Relaxed structures from a DFT study of Ca on C's site in SiC (P63mc)

They can include metastable forms and reference structures, such as a clean host or a free molecule. Learned potentials proposed many of the starting structures, and made any amorphous part.

A periodic cell (C47CaSi48, atomic moments summing to 1 μB), relaxed in r2SCAN:
96
Lattice="0 0 10.0772 9.2335 5.3309 0 0 10.6619 0" pbc="T T T"
Si 4.618 2.677 0.009
Si 0.007 5.349 0.003
Si 3.084 5.339 0.008
Si 1.548 8.004 0.007
Si 4.626 8.008 0.013
Si 6.158 10.671 0.014
Si 7.7 13.329 0.002
Si 0.033 1.824 1.555
C 0 10.614 1.847
C 1.618 2.713 1.877
C 4.629 2.674 1.896
C 0.006 5.331 1.893
C 3.088 5.345 1.894
C 6.16 5.337 1.898
C 1.548 7.993 1.893
C 4.618 8.006 1.9
C 7.658 8.031 1.897
C 3.082 10.672 1.892
C 6.155 10.671 1.897
C 7.697 13.304 1.887
Si 3.089 1.792 2.534
Si 4.614 4.449 2.524
Si 1.55 4.455 2.531
Si 0.009 7.103 2.516
Si 3.089 7.112 2.524
Si 6.153 7.125 2.526
Si 1.551 9.762 2.495
Si 4.622 9.781 2.525
Si 7.693 9.791 2.533
Si 6.149 12.438 2.526
Si 7.678 15.059 2.481
Ca 8.962 6.479 3.912
C 3.089 1.797 4.423
C 1.557 4.504 4.418
C 4.619 4.46 4.415
C 0.01 7.114 4.402
C 3.106 7.12 4.417
C 6.192 7.126 4.431
C 1.565 9.779 4.399
C 4.618 9.785 4.417
C 7.671 9.887 4.424
C 6.135 12.453 4.417
C 7.667 15.067 4.413
Si 4.612 2.689 5.048
Si 0.014 5.361 5.041
Si 3.094 5.352 5.047
Si 3.089 10.691 5.041
Si 1.534 2.744 5.097
Si 6.147 5.34 5.056
Si 1.568 7.958 5.05
Si 4.631 8.015 5.051
Si 6.127 10.705 5.051
Si 7.678 13.273 5.056
Si 7.628 8.205 5.179
Si 0.018 9.851 5.403
C 4.619 2.68 6.931
C 3.089 5.344 6.93
C 6.152 5.334 6.923
C 0.006 5.354 6.921
C 1.567 7.991 6.949
C 4.627 8.009 6.935
C 3.088 10.667 6.915
C 6.147 10.676 6.936
C 1.559 2.699 6.976
C 9.232 5.348 7.016
C 7.673 8.044 7.015
C 7.677 13.315 6.952
Si 1.572 0.911 7.548
Si 0.014 3.589 7.572
Si 3.098 3.577 7.575
Si 6.152 3.558 7.574
Si 1.553 6.216 7.574
Si 4.619 6.235 7.568
Si 7.668 6.24 7.557
Si 0.004 8.833 7.616
Si 3.092 8.895 7.572
Si 6.132 8.917 7.603
Si 7.691 11.544 7.576
Si 4.617 11.569 7.568
C 0.012 3.616 9.428
C 7.653 6.213 9.412
C 1.595 11.542 9.408
C 3.103 3.576 9.451
C 6.163 3.56 9.466
C 1.55 6.231 9.465
C 4.619 6.235 9.463
C 0.008 8.88 9.472
C 3.088 8.891 9.466
C 6.147 8.907 9.472
C 4.628 11.566 9.462
C 7.696 11.557 9.466
Si 0.005 0.048 10.022
Si 1.546 2.674 10.03
Si 7.719 8 10.043
Si 6.151 5.339 10.073
Si 3.094 10.671 10.073

A periodic cell (C47CaSi48, charge +2), relaxed in r2SCAN:
96
Lattice="0 0 10.0772 9.2335 5.3309 0 0 10.6619 0" pbc="T T T"
Si 6.161 5.335 0.016
Si 1.559 7.992 0.01
Si 4.624 8.006 0.015
Si 7.718 8.011 0.009
Si 0.026 10.674 0.009
Si 6.163 10.681 0.011
Si 7.706 13.33 0.014
C 1.643 2.725 1.81
C 0.048 0.031 1.924
C 4.658 2.69 1.862
C 0.021 5.341 1.873
C 3.121 5.354 1.861
C 6.19 5.35 1.908
C 1.569 7.999 1.89
C 4.648 8.015 1.9
C 7.747 8.02 1.923
C 3.097 10.674 1.873
C 6.175 10.686 1.891
C 7.726 13.345 1.899
Si 0.155 1.865 2.432
Si 1.582 4.488 2.468
Si 4.644 4.457 2.502
Si 0.027 7.112 2.507
Si 3.112 7.116 2.506
Si 6.188 7.13 2.521
Si 1.575 9.771 2.51
Si 4.634 9.795 2.507
Si 7.712 9.804 2.511
Si 3.14 12.452 2.469
Si 6.181 12.463 2.506
Si 7.73 15.121 2.52
C 4.626 4.447 4.399
C 1.57 4.498 4.363
C 0.016 7.09 4.404
C 3.107 7.087 4.402
C 6.142 7.106 4.432
C 1.629 9.712 4.396
C 4.611 9.796 4.404
C 7.688 9.874 4.398
C 3.143 12.437 4.364
C 6.154 12.474 4.401
C 7.69 15.096 4.432
Si 1.687 2.749 4.894
Si 4.64 2.687 5.029
Si 0.02 5.331 5.041
Si 3.108 5.34 5.028
Ca 8.589 6.746 5.048
Si 1.592 7.913 5.046
Si 3.09 10.678 5.041
Si 6.111 10.752 5.045
Si 6.122 5.311 5.067
Si 4.564 8.021 5.063
Si 7.694 13.271 5.062
Si 6.964 8.498 5.324
Si 0.076 9.791 5.319
C 1.485 2.634 6.812
C 4.61 2.667 6.905
C 3.075 5.324 6.904
C 6.141 5.323 6.939
C 1.553 7.971 6.941
C 3.074 10.661 6.919
C 6.14 10.688 6.941
C 9.23 10.659 6.919
C 4.585 7.992 6.951
C 7.643 8 6.981
C 7.675 13.304 6.95
C 9.211 15.949 6.979
Si 3.074 3.552 7.505
Si 9.225 8.893 7.537
Si 1.542 11.538 7.537
Si 1.546 6.198 7.564
Si 4.601 6.218 7.571
Si 7.648 6.192 7.627
Si 3.068 8.883 7.576
Si 6.097 8.912 7.62
Si 7.69 11.543 7.576
Si 4.603 11.567 7.565
Si 6.148 14.203 7.571
Si 9.227 14.152 7.618
C 1.55 0.901 9.429
C 0.018 3.555 9.428
C 3.095 3.564 9.396
C 1.552 6.221 9.448
C 4.626 11.561 9.448
C 4.633 6.231 9.457
C 7.708 6.226 9.486
C 0.017 8.88 9.488
C 3.087 8.893 9.461
C 6.161 8.902 9.49
C 7.707 11.554 9.461
C 6.174 14.225 9.456
Si 1.574 2.684 10.021
Si 4.63 2.676 10.053
Si 0.014 5.336 10.064
Si 3.094 5.337 10.053
Si 3.091 10.671 10.064

A periodic cell (C47CaSi48, charge +4), relaxed in r2SCAN:
96
Lattice="0 0 10.0772 9.2335 5.3309 0 0 10.6619 0" pbc="T T T"
Si 0.005 5.348 0.025
Si 6.141 5.323 0.012
Si 3.093 5.35 0.019
Si 1.551 7.972 0.023
Si 4.587 8.004 0.012
Si 3.094 10.658 0.023
Si 6.139 10.683 0.023
Si 4.639 13.331 0.019
Si 7.683 13.295 0.01
Si 0.083 1.827 1.439
C 1.596 2.7 1.839
C 7.69 8.004 1.812
C 0.005 10.646 1.8
C 4.619 2.668 1.904
C 0.004 5.331 1.906
C 3.082 5.334 1.904
C 6.16 5.332 1.914
C 1.537 7.994 1.906
C 4.6 8.013 1.898
C 3.08 10.666 1.905
C 6.154 10.658 1.906
C 7.698 13.297 1.896
Si 4.608 4.439 2.538
Si 1.539 4.457 2.529
Si 0.007 7.1 2.535
Si 3.074 7.104 2.529
Si 6.106 7.122 2.472
Si 1.556 9.769 2.497
Si 4.614 9.784 2.536
Si 7.7 9.79 2.505
Si 3.086 12.434 2.529
Si 6.144 12.433 2.529
Si 7.678 15.044 2.463
Ca 8.585 6.691 3.676
C 3.052 1.785 4.422
C 1.536 4.44 4.421
C 4.632 4.455 4.426
C 0.005 7.105 4.428
C 3.097 7.099 4.416
C 6.212 7.14 4.433
C 1.57 9.761 4.414
C 4.612 9.784 4.428
C 7.694 9.825 4.418
C 6.142 12.455 4.415
C 7.737 15.118 4.429
Si 1.535 2.687 5.127
Si 4.603 2.683 5.055
Si 0.021 5.34 5.064
Si 3.088 5.323 5.055
Si 6.149 5.329 5.082
Si 1.565 7.935 5.056
Si 4.589 8.018 5.06
Si 3.09 10.682 5.063
Si 6.114 10.711 5.058
Si 7.685 13.278 5.06
Si 7.429 8.277 5.307
Si 0.083 10.212 5.322
C 4.62 2.669 6.931
C -0.001 5.329 6.949
C 3.082 5.337 6.931
C 6.155 5.332 6.947
C 1.541 7.985 6.936
C 4.607 8 6.938
C 3.073 10.664 6.947
C 6.143 10.67 6.937
C 7.689 13.316 6.938
C 1.547 2.674 6.99
C 7.672 8.02 7.06
C 0.005 10.634 7.052
Si 0.02 3.571 7.591
Si 3.112 3.576 7.557
Si 1.549 6.206 7.578
Si 4.61 6.225 7.576
Si 7.669 6.209 7.582
Si 3.067 8.887 7.577
Si 6.086 8.926 7.611
Si 7.688 11.537 7.579
Si 1.563 11.563 7.584
Si 4.609 11.566 7.578
Si 9.232 14.129 7.614
Si 6.154 14.208 7.576
C 3.148 3.596 9.436
C 1.543 0.9 9.482
C 0.012 3.553 9.487
C 1.548 6.21 9.469
C 4.625 6.236 9.47
C 7.691 6.217 9.464
C 0.001 8.816 9.466
C 3.061 8.89 9.467
C 6.098 8.92 9.467
C 7.69 11.532 9.468
C 4.612 11.564 9.469
C 6.172 14.214 9.469
Si 1.65 2.731 9.972
Si 7.615 8.038 9.973
Si 9.23 15.903 9.968

A periodic cell (C47CaSi48, charge -1, atomic moments summing to 0.5 μB), relaxed in r2SCAN:
96
Lattice="0 0 10.0772 9.2335 5.3309 0 0 10.6619 0" pbc="T T T"
Si 4.629 2.672 0.007
Si 3.091 5.335 0.007
Si 1.55 8.003 0.006
Si 4.632 8.01 0.001
Si 6.169 10.665 0.007
Si 7.716 13.33 -0.001
Si 0.066 1.813 1.603
C 1.644 2.724 1.865
C 0.017 5.326 1.88
C 3.098 5.35 1.894
C 6.16 5.331 1.885
C 1.554 7.997 1.893
C 4.614 8.014 1.889
C 7.664 8.019 1.897
C 0.006 10.621 1.896
C 3.084 10.677 1.879
C 6.166 10.672 1.893
C 4.645 13.331 1.894
C 7.711 13.313 1.888
Si 4.62 4.443 2.523
Si 1.564 4.456 2.535
Si 0.019 7.099 2.517
Si 3.088 7.116 2.537
Si 6.127 7.117 2.496
Si 1.557 9.774 2.515
Si 4.621 9.791 2.518
Si 7.705 9.786 2.515
Si 6.17 12.441 2.537
Si 3.104 12.451 2.536
Si 7.69 15.073 2.495
Ca 8.602 6.736 4.013
C 4.625 4.445 4.413
C 7.667 4.435 4.405
C 1.58 4.483 4.417
C 0.021 7.083 4.396
C 3.103 7.118 4.427
C 6.136 7.086 4.406
C 1.612 9.758 4.39
C 4.61 9.801 4.398
C 7.718 9.841 4.391
C 3.134 12.451 4.417
C 6.181 12.453 4.427
Si 1.544 2.668 5.049
Si 0.039 5.327 5.033
Si 3.099 5.346 5.044
Si 3.095 10.694 5.033
Si 4.642 13.335 5.044
Si 6.134 5.316 5.061
Si 1.55 7.971 5.06
Si 4.617 8.04 5.072
Si 6.141 10.686 5.058
Si 7.739 13.305 5.074
Si 7.08 8.403 5.343
Si 0.047 9.917 5.345
C 4.631 2.676 6.928
C 0.011 5.34 6.915
C 3.096 5.335 6.927
C 6.157 5.329 6.928
C 3.093 10.663 6.915
C 0.009 0.014 7.011
C 1.585 2.691 6.96
C 1.572 7.977 6.953
C 4.601 7.994 6.96
C 7.711 7.996 7.012
C 6.157 10.695 6.952
C 7.684 13.31 6.961
Si 1.57 0.912 7.544
Si 0.039 3.566 7.544
Si 3.107 3.568 7.561
Si 1.562 6.209 7.569
Si 4.615 6.228 7.571
Si 7.691 6.215 7.562
Si 0.012 8.848 7.571
Si 3.083 8.888 7.577
Si 6.131 8.911 7.575
Si 7.702 11.549 7.577
Si 4.621 11.571 7.569
Si 6.164 14.206 7.572
C 0.023 3.605 9.411
C 3.116 3.574 9.445
C 7.664 6.199 9.421
C 1.596 11.541 9.412
C 1.558 6.225 9.462
C 4.625 6.231 9.463
C 0.018 8.879 9.46
C 3.09 8.892 9.467
C 6.162 8.899 9.463
C 4.634 11.561 9.462
C 7.709 11.553 9.467
C 6.172 14.214 9.463
Si 0.014 0.044 10.044
Si 1.554 2.672 10.028
Si 7.742 7.982 10.045
Si 0.018 5.339 10.07
Si 6.156 5.329 10.068
Si 3.096 10.67 10.07

A periodic cell (C47CaSi48, charge +1, atomic moments summing to 0.5 μB), relaxed in r2SCAN:
96
Lattice="0 0 10.0772 9.2335 5.3309 0 0 10.6619 0" pbc="T T T"
Si 6.166 5.337 0.013
Si 1.556 7.991 0.007
Si 4.622 8.008 0.009
Si 6.159 10.679 0.006
Si 7.707 13.326 0.011
C 1.61 2.706 1.821
C 4.647 2.684 1.872
C 0.017 5.335 1.878
C 3.109 5.347 1.872
C 6.185 5.347 1.904
C 1.561 7.996 1.888
C 4.637 8.011 1.893
C 7.71 8.027 1.867
C 0.034 10.661 1.869
C 3.09 10.675 1.878
C 6.166 10.68 1.887
C 7.717 13.336 1.894
Si 0.087 1.828 2.444
Si 1.571 4.463 2.487
Si 4.638 4.455 2.506
Si 0.02 7.106 2.506
Si 3.102 7.112 2.505
Si 6.187 7.135 2.508
Si 1.556 9.776 2.496
Si 4.625 9.792 2.506
Si 7.705 9.786 2.497
Si 3.112 12.457 2.488
Si 6.171 12.456 2.505
Si 7.733 15.117 2.507
C 1.583 4.503 4.379
C 4.634 4.452 4.403
C 0.018 7.088 4.401
C 3.111 7.09 4.398
C 6.144 7.109 4.418
C 1.618 9.726 4.389
C 4.608 9.799 4.401
C 7.695 9.866 4.388
C 3.152 12.447 4.379
C 6.154 12.472 4.398
C 7.69 15.091 4.42
Si 1.672 2.743 4.961
Si 4.639 2.689 5.035
Si 0.029 5.326 5.034
Si 3.111 5.339 5.034
Ca 8.631 6.759 5.027
Si 1.595 7.916 5.039
Si 3.088 10.69 5.035
Si 6.113 10.748 5.04
Si 6.135 5.318 5.062
Si 4.568 8.024 5.055
Si 7.693 13.268 5.055
Si 6.974 8.493 5.32
Si 0.069 9.787 5.32
C 1.54 2.667 6.893
C 4.62 2.673 6.915
C 0.002 5.33 6.918
C 3.086 5.33 6.915
C 6.15 5.327 6.937
C 1.562 7.973 6.936
C 4.592 7.995 6.945
C 3.078 10.664 6.918
C 6.145 10.694 6.937
C 7.682 13.307 6.945
C 7.664 8.008 6.976
C 9.228 15.958 6.98
Si 0.017 3.565 7.548
Si 3.088 3.56 7.539
Si 1.556 11.558 7.548
Si 1.554 6.201 7.564
Si 4.608 6.224 7.571
Si 7.661 6.198 7.614
Si 0.003 8.82 7.612
Si 3.074 8.887 7.573
Si 6.1 8.919 7.608
Si 7.695 11.545 7.573
Si 4.609 11.572 7.565
Si 6.156 14.205 7.571
C 1.551 0.899 9.434
C 0.015 3.559 9.434
C 3.106 3.57 9.424
C 1.553 6.218 9.45
C 4.634 6.231 9.458
C 7.707 6.227 9.472
C 0.015 8.871 9.476
C 3.084 8.895 9.459
C 6.15 8.905 9.472
C 4.622 11.564 9.451
C 7.707 11.55 9.459
C 6.175 14.225 9.458
Si 1.57 2.684 10.039
Si 4.63 2.679 10.067
Si 0.014 5.332 10.071
Si 3.096 5.335 10.067
Si 7.707 8.018 10.071
Si 0.024 10.663 10.072
Si 3.085 10.673 10.071

A periodic cell (C47CaSi48, charge +3, atomic moments summing to 0.5 μB), relaxed in r2SCAN:
96
Lattice="0 0 10.0772 9.2335 5.3309 0 0 10.6619 0" pbc="T T T"
Si 0.027 0.016 0.01
Si 6.163 5.335 0.019
Si 1.562 7.991 0.013
Si 4.621 8.002 0.017
Si 7.722 8.011 0.011
Si 6.163 10.685 0.013
Si 7.703 13.328 0.017
C 1.646 2.727 1.809
C 0.048 0.036 1.927
C 4.659 2.69 1.861
C 0.021 5.343 1.879
C 3.121 5.354 1.861
C 6.191 5.351 1.915
C 1.568 8.001 1.891
C 4.649 8.013 1.9
C 7.75 8.018 1.927
C 3.099 10.674 1.879
C 6.175 10.684 1.892
C 7.726 13.346 1.9
Si 0.16 1.869 2.421
Si 1.584 4.49 2.467
Si 4.642 4.457 2.5
Si 0.025 7.115 2.502
Si 3.11 7.115 2.495
Si 6.188 7.133 2.515
Si 1.574 9.772 2.504
Si 4.636 9.791 2.503
Si 7.711 9.803 2.505
Si 3.141 12.454 2.467
Si 6.179 12.463 2.495
Si 7.733 15.12 2.515
C 4.63 4.449 4.4
C 1.569 4.503 4.362
C 0.012 7.101 4.407
C 3.103 7.079 4.392
C 6.142 7.119 4.435
C 1.622 9.712 4.399
C 4.618 9.787 4.408
C 7.683 9.873 4.399
C 3.146 12.434 4.362
C 6.144 12.475 4.392
C 7.699 15.088 4.434
Si 1.687 2.751 4.888
Si 4.634 2.69 5.03
Si 0.022 5.334 5.046
Si 3.108 5.334 5.03
Ca 8.593 6.742 5.038
Si 1.6 7.898 5.039
Si 3.093 10.679 5.046
Si 6.101 10.766 5.039
Si 6.123 5.311 5.075
Si 4.545 8.011 5.056
Si 7.674 13.258 5.056
Si 6.964 8.51 5.32
Si 0.081 9.78 5.317
C 1.482 2.633 6.812
C 4.614 2.664 6.906
C 3.075 5.329 6.905
C 6.141 5.322 6.941
C 1.544 7.98 6.933
C 4.59 7.995 6.944
C 3.074 10.662 6.919
C 6.144 10.674 6.933
C 9.232 10.659 6.919
C 7.681 13.305 6.944
C 7.642 8.007 6.968
C 9.217 15.944 6.967
Si 3.076 3.552 7.508
Si 9.227 8.897 7.541
Si 1.546 11.539 7.541
Si 1.543 6.199 7.567
Si 4.603 6.216 7.576
Si 7.644 6.189 7.625
Si 3.067 8.891 7.578
Si 6.091 8.912 7.645
Si 7.695 11.537 7.578
Si 4.601 11.563 7.567
Si 9.226 14.146 7.644
Si 6.147 14.205 7.576
C 1.55 0.903 9.431
C 0.018 3.556 9.431
C 3.098 3.565 9.395
C 1.553 6.223 9.448
C 4.628 11.56 9.448
C 4.636 6.231 9.459
C 7.71 6.228 9.482
C 0.017 8.883 9.5
C 3.087 8.893 9.46
C 6.162 8.899 9.501
C 7.706 11.554 9.46
C 6.176 14.226 9.459
Si 1.578 2.688 10.02
Si 4.631 2.678 10.054
Si 0.015 5.338 10.066
Si 3.096 5.336 10.054
Si 3.091 10.671 10.066

A periodic cell (C47CaSi48, charge +4), relaxed in r2SCAN:
96
Lattice="0 0 10.0772 9.2335 5.3309 0 0 10.6619 0" pbc="T T T"
Si 1.505 2.645 0.007
Si 3.064 5.356 0.031
Si 4.632 13.3 0.031
C 7.606 7.983 1.836
C 9.178 15.921 1.836
C 3.057 5.334 1.907
C 6.115 5.306 1.879
C 1.505 7.993 1.871
C 4.579 7.992 1.859
C 6.136 10.632 1.871
C 9.22 10.639 1.896
C 3.051 10.66 1.896
C 4.609 13.305 1.907
C 7.673 13.295 1.86
C 1.473 2.627 1.978
Si 9.094 7.026 2.188
Si 4.58 4.42 2.501
Si 1.53 4.458 2.529
Si 3.044 7.133 2.483
Si 6.077 7.079 2.479
Si 1.509 9.764 2.485
Si 4.594 9.761 2.499
Si 7.672 9.752 2.483
Si 3.086 12.422 2.531
Si 6.161 12.396 2.483
Si 9.212 12.425 2.5
Si 7.631 15.049 2.48
C 4.547 4.401 4.434
C 1.622 4.516 4.448
C 6.017 7.048 4.375
C 0.003 7.088 4.399
C 3.047 7.225 4.377
C 7.726 9.681 4.388
C 1.477 9.846 4.39
C 4.602 9.785 4.399
C 6.243 12.352 4.376
C 3.183 12.472 4.449
C 7.576 15.014 4.376
Ca 0.788 2.236 4.659
Si 3.1 5.536 5.004
Si 1.494 8.024 5.038
Si 4.56 8.04 5.035
Si 6.158 10.609 5.037
Si 4.808 13.241 5.003
Si 7.706 13.257 5.035
Si 0.012 5.321 5.06
Si 6.101 5.298 5.053
Si 7.42 7.959 5.058
Si 3.077 10.675 5.06
Si 9.066 15.776 5.057
Si 2.69 3.328 5.496
C 4.597 2.667 6.912
C 3.071 5.313 6.913
C 6.142 5.322 6.917
C 9.219 5.353 6.901
C 1.527 7.994 6.91
C 4.598 7.992 6.91
C 7.706 7.971 6.901
C 3.071 10.652 6.926
C 6.15 10.652 6.91
C 9.223 10.659 6.925
C 7.681 13.312 6.91
C 1.633 2.718 6.97
Si 0.016 3.571 7.549
Si 6.131 8.886 7.547
Si 1.562 11.553 7.55
Si 9.223 14.192 7.548
Si 1.513 6.221 7.564
Si 4.627 6.225 7.56
Si 7.672 6.205 7.554
Si 3.061 8.88 7.562
Si 4.607 11.525 7.563
Si 7.683 11.536 7.562
Si 6.166 14.219 7.56
Si 3.127 3.582 7.756
C 1.517 0.883 9.446
C 4.595 6.212 9.443
C 7.666 6.202 9.432
C 3.054 8.883 9.445
C 6.128 8.877 9.422
C 9.219 8.867 9.445
C 4.603 11.544 9.45
C 7.683 11.529 9.445
C 6.139 14.199 9.443
C 9.213 14.194 9.423
C 1.528 6.209 9.45
C 3.08 3.554 9.572
Si 7.649 7.987 10.008
Si 9.203 15.956 10.008
Si 6.125 5.312 10.06
Si 1.52 7.991 10.06
Si 4.588 7.995 10.054
Si 6.143 10.646 10.061
Si 3.063 10.654 10.072
Si 9.22 10.651 10.072
Si 7.679 13.301 10.054

A periodic cell (C47CaSi48, charge +4), relaxed in r2SCAN:
96
Lattice="0 0 10.0772 9.2335 5.3309 0 0 10.6619 0" pbc="T T T"
Si 0.056 1.85 1.547
C 1.602 2.702 1.824
C 7.712 8.01 1.848
C 0.016 10.649 1.777
C 0.019 5.337 1.877
C 3.1 5.338 1.873
C 6.173 5.327 1.882
C 1.56 7.987 1.877
C 4.646 7.999 1.883
C 3.095 10.662 1.88
C 6.17 10.66 1.874
C 4.626 13.33 1.88
C 7.705 13.296 1.869
Si 7.678 15.044 2.437
Si 4.623 4.442 2.507
Si 1.557 4.475 2.501
Si 0.019 7.104 2.499
Si 3.112 7.106 2.499
Si 6.173 7.107 2.49
Si 1.575 9.753 2.456
Si 4.637 9.774 2.508
Si 7.716 9.805 2.5
Si 3.093 12.435 2.499
Si 6.147 12.427 2.499
Ca 8.953 6.442 3.856
C 3.004 1.798 4.397
C 1.567 4.511 4.392
C 4.643 4.464 4.398
C 0.016 7.126 4.397
C 3.151 7.115 4.389
C 6.289 7.132 4.41
C 1.546 9.768 4.386
C 4.618 9.788 4.4
C 7.694 9.879 4.397
C 6.107 12.441 4.387
C 7.713 15.057 4.401
Si 4.589 2.694 5.031
Si 0.027 5.368 5.035
Si 3.121 5.351 5.03
Si 1.613 7.918 5.014
Si 4.659 8.025 5.036
Si 3.084 10.682 5.038
Si 6.123 10.699 5.034
Si 7.648 13.234 5.019
Si 1.54 2.815 5.124
Si 6.172 5.334 5.052
Si 7.644 8.247 5.198
Si 0.036 9.847 5.386
C 4.628 2.672 6.907
C 0.017 5.335 6.919
C 3.101 5.344 6.908
C 6.17 5.333 6.918
C 1.56 7.995 6.904
C 4.636 8.004 6.912
C 3.092 10.668 6.913
C 6.158 10.674 6.913
C 7.703 13.319 6.907
C 1.559 2.687 6.971
C 7.698 8.028 7.007
C 0.011 10.643 6.987
Si 3.124 3.581 7.544
Si 1.564 6.205 7.55
Si 7.683 6.224 7.542
Si 3.1 8.894 7.549
Si 1.579 11.56 7.535
Si 6.162 14.218 7.549
Si 0.025 3.577 7.574
Si 4.63 6.232 7.552
Si 0.014 8.79 7.624
Si 6.131 8.919 7.569
Si 7.703 11.531 7.551
Si 4.629 11.567 7.552
C 3.147 3.59 9.421
C 1.564 6.215 9.438
C 4.643 6.232 9.443
C 7.709 6.221 9.431
C 3.09 8.887 9.441
C 6.131 8.915 9.443
C 7.707 11.539 9.438
C 1.56 11.557 9.432
C 4.627 11.563 9.443
C 6.183 14.215 9.441
C 0.024 3.563 9.46
C 0.018 8.826 9.458
Si 0.017 10.598 9.946
Si 1.637 2.713 9.954
Si 7.65 8.034 9.963
Si 3.109 5.349 10.067
Si 6.16 5.326 10.062
Si 0.019 5.351 10.073
Si 1.578 7.973 10.072
Si 4.622 7.999 10.072
Si 3.106 10.659 10.065
Si 6.159 10.68 10.07
Si 4.646 13.331 10.07
Si 7.692 13.297 10.065

A periodic cell (C47CaSi48), relaxed in r2SCAN:
96
Lattice="0 0 10.0772 9.2335 5.3309 0 0 10.6619 0" pbc="T T T"
Si 9.214 7.099 1.55
C 1.607 2.709 1.809
C 0.005 5.341 1.864
C 6.173 5.345 1.862
C 3.108 5.36 1.858
C 1.549 8.007 1.88
C 4.622 8.008 1.87
C 7.644 8.034 1.859
C 0.004 10.603 1.86
C 3.088 10.666 1.865
C 6.167 10.67 1.878
C 4.653 13.344 1.859
C 7.704 13.329 1.872
Si 1.574 4.493 2.458
Si 4.639 4.46 2.487
Si 0.006 7.119 2.5
Si 3.087 7.129 2.504
Si 6.151 7.113 2.499
Si 1.536 9.783 2.498
Si 4.628 9.777 2.5
Si 7.698 9.771 2.498
Si 3.136 12.45 2.457
Si 6.174 12.44 2.504
Si 7.693 15.102 2.499
Ca 0.666 2.164 3.896
C 1.544 4.484 4.362
C 4.638 4.458 4.356
C 3.061 7.142 4.397
C 6.079 7.082 4.395
C 7.729 9.693 4.407
C 1.485 9.847 4.406
C 4.608 9.776 4.392
C 3.114 12.429 4.361
C 6.171 12.409 4.396
C 9.229 12.436 4.392
C 7.632 15.052 4.395
Si 4.646 2.696 5.05
Si 0.009 5.327 5.027
Si 6.124 5.314 5.018
Si 1.516 8.013 5.031
Si 4.579 8.012 5.028
Si 6.156 10.638 5.03
Si 3.076 10.678 5.026
Si 7.685 13.288 5.029
Si 3.117 5.345 5.05
Si 7.531 7.919 5.141
Si 9.081 15.894 5.141
Si 2.327 3.125 5.406
C 0.014 5.343 6.896
C 6.146 5.329 6.899
C 3.092 5.402 6.946
C 1.537 8.016 6.908
C 4.619 8.017 6.907
C 3.091 10.671 6.896
C 6.168 10.656 6.907
C 4.682 13.309 6.946
C 7.71 13.323 6.908
C 1.522 2.66 6.991
C 7.668 7.994 6.971
C 9.215 15.975 6.971
Si 3.142 3.595 7.54
Si 3.081 8.893 7.542
Si 9.23 8.906 7.53
Si 1.552 11.541 7.528
Si 7.701 11.551 7.541
Si 1.551 6.244 7.553
Si 7.668 6.208 7.561
Si 4.628 6.251 7.557
Si 0.002 8.86 7.564
Si 6.134 8.905 7.562
Si 4.64 11.552 7.552
Si 6.187 14.215 7.556
C 0 3.612 9.389
C 3.11 3.575 9.424
C 1.547 6.235 9.445
C 4.633 6.236 9.444
C 7.663 6.204 9.406
C 0.009 8.877 9.434
C 3.087 8.884 9.436
C 6.151 8.901 9.432
C 1.586 11.525 9.389
C 4.631 11.555 9.444
C 7.695 11.563 9.435
C 6.175 14.226 9.443
Si 0.007 0.022 10.015
Si 1.53 2.663 9.98
Si 4.63 2.677 10.048
Si 3.092 5.342 10.047
Si 0.002 5.351 10.044
Si 7.714 7.997 10.014
Si 3.093 10.659 10.046
Si 6.16 5.336 10.055
Si 1.545 8.009 10.065
Si 4.627 8.006 10.062
Si 6.165 10.667 10.063
Si 7.704 13.337 10.063

A periodic cell (C47CaSi48), relaxed in r2SCAN:
96
Lattice="0 0 10.0772 9.2335 5.3309 0 0 10.6619 0" pbc="T T T"
Si 4.605 2.662 0.003
Si 6.137 5.323 0.01
Si 1.521 7.996 0.015
Si 4.603 7.993 0.015
Si 6.144 10.652 0.015
Si 7.681 13.324 0.013
Si 9.2 7.072 1.577
C 1.581 2.698 1.843
C 3.09 5.35 1.886
C 6.15 5.33 1.893
C 1.525 7.992 1.907
C 4.599 7.995 1.9
C 7.63 8.015 1.897
C 3.062 10.655 1.894
C 6.142 10.656 1.906
C 9.218 10.661 1.895
C 4.626 13.326 1.891
C 7.679 13.317 1.9
C 9.216 15.911 1.879
Si 4.617 4.442 2.516
Si 1.561 4.491 2.481
Si 3.064 7.118 2.535
Si 6.128 7.1 2.529
Si 1.514 9.769 2.529
Si 4.601 9.765 2.528
Si 7.673 9.761 2.524
Si 3.098 12.436 2.495
Si 6.15 12.426 2.534
Si 9.214 12.439 2.529
Si 7.672 15.089 2.528
Ca 0.538 2.31 3.925
C 4.617 4.444 4.386
C 1.532 4.488 4.397
C 3.036 7.13 4.427
C 6.048 7.067 4.425
C 7.71 9.678 4.439
C 1.47 9.822 4.431
C 4.585 9.763 4.42
C 3.074 12.412 4.388
C 6.148 12.398 4.427
C 9.202 12.426 4.421
C 7.617 15.052 4.423
Si 6.104 5.298 5.048
Si 4.618 2.681 5.076
Si 3.099 5.337 5.083
Si 9.076 5.262 5.142
Si 1.491 8.003 5.056
Si 4.548 8.001 5.057
Si 6.129 10.627 5.06
Si 3.046 10.664 5.052
Si 9.222 10.656 5.061
Si 7.662 13.289 5.055
Si 7.467 7.92 5.195
Si 2.299 3.106 5.429
C 6.123 5.316 6.93
C 1.512 8.002 6.935
C 4.594 8.007 6.937
C 6.145 10.644 6.937
C 3.067 10.659 6.924
C 9.222 10.666 6.929
C 7.686 13.313 6.934
C 1.497 2.653 7.019
C 9.192 5.307 6.987
C 3.072 5.39 6.978
C 7.642 7.984 7.011
C 4.656 13.296 6.973
Si 3.118 3.582 7.57
Si 1.53 6.233 7.584
Si 4.606 6.24 7.587
Si 7.648 6.193 7.591
Si 3.053 8.881 7.57
Si 6.105 8.895 7.6
Si 9.207 8.898 7.563
Si 1.527 11.529 7.554
Si 4.615 11.54 7.582
Si 7.675 11.544 7.572
Si 6.162 14.202 7.586
Si 9.212 14.186 7.585
C 7.64 6.189 9.437
C 9.211 8.93 9.422
C 1.563 11.514 9.415
C 3.086 3.562 9.454
C 6.15 3.55 9.474
C 1.526 6.222 9.475
C 4.612 6.224 9.473
C 3.063 8.872 9.464
C 6.13 8.886 9.468
C 4.608 11.539 9.475
C 7.674 11.55 9.464
C 9.218 14.194 9.456
Si 1.507 2.651 10.013
Si 9.219 5.333 10.038
Si 7.697 7.98 10.048
Si 3.071 5.33 10.076
Si 3.068 10.647 10.075
Si 9.214 10.669 10.075
